Computed properties of Co2Al2SiGe (P4mm)

This crystal was modelled from CoAlGe (P4/nmm; itself a constructed crystal) by making a 1 + 1 superlattice of Ge and Si (001) planes (on the ordered crystal's own axes). Under PBEsol, the cell relaxed in another spin state than its last run found. The relaxed state has a net moment of 0.6 μB per cell, against 0.0, and lies 0.007 eV per cell higher.

The geometry is from PBEsol (VASP, 500 eV cutoff) under symmetry constraints. Single-point runs followed with PBEsol+SOC (VASP) and r2SCAN (GPAW). Values from the machine-learned potential PET-OMat-S follow a separate relaxation.

Computing times, on virtual CPUs of a shared Intel Xeon server
Method | k-points | One run
PBEsol (VASP) | 9×9×7 | not given
PBEsol+SOC (VASP) | 9×9×7 | not given
r2SCAN (GPAW) | 9×9×7 | 2.2 min on 8 CPUs
PET-OMat-S | n/a | under 1 s on 1 CPU
PBEsol+DMFT (w2dynamics) | 10×10×6 | not given
One run is the wall time to compute the 6-atom cell from scratch, at fixed geometry with those k-points, plus any analysis of its bands, orbitals and charges, which differs between methods. DMFT's k-points and times are for primitive cells, which can have fewer atoms, and one run covers its bands and all the iterations of its loop.

The density of states is a broadened average over interpolated bands, and can be 20% or more from the value at the Fermi level itself. The spins were started parallel, and another order may lie lower.

The crystal is tetragonal (P4mm). Its primitive cell in POSCAR format:
Co2Al2SiGe
1.0
3.8344 0 0
0 3.8344 0
0 0 5.4863
Al Co Si Ge
2 2 1 1
Direct
0.5 0 0.2897
0 0.5 0.7142
0 0 0.9928
0.5 0.5 0.9928
0.5 0 0.7478
0 0.5 0.2628

Formation energy (eV/atom): PBEsol gives −0.448, PET-OMat-S gives −0.404
Spin moment per atom (μB): PBEsol gives 0.00, PBEsol+SOC gives 0.09, r2SCAN gives 0.17
Volume per atom (Å³): PBEsol gives 13.44, PET-OMat-S gives 13.84
Bulk modulus (GPa): PET-OMat-S gives 135
Density of states within 0.4 eV of E_F (states/eV per atom): PBEsol gives 0.54, PBEsol+SOC gives 0.50, r2SCAN gives 0.35

It has no band gap in PBEsol, and the states at the Fermi level are mainly Co d. With 13×13×9 k-points in place of 9×9×7, PBEsol converged to another spin state. Dynamical mean-field theory (PBEsol+DMFT in w2dynamics; U = 7.3 eV and J = 0.88 eV on Co d) describes the paramagnet at 600 K. Such results depend on U and J. The paramagnet is a Fermi liquid. It has a mass enhancement of 1.4 and no large unscreened d moment.

At 0 K, PET-OMat-S finds no imaginary vibration in a supercell of 48 atoms.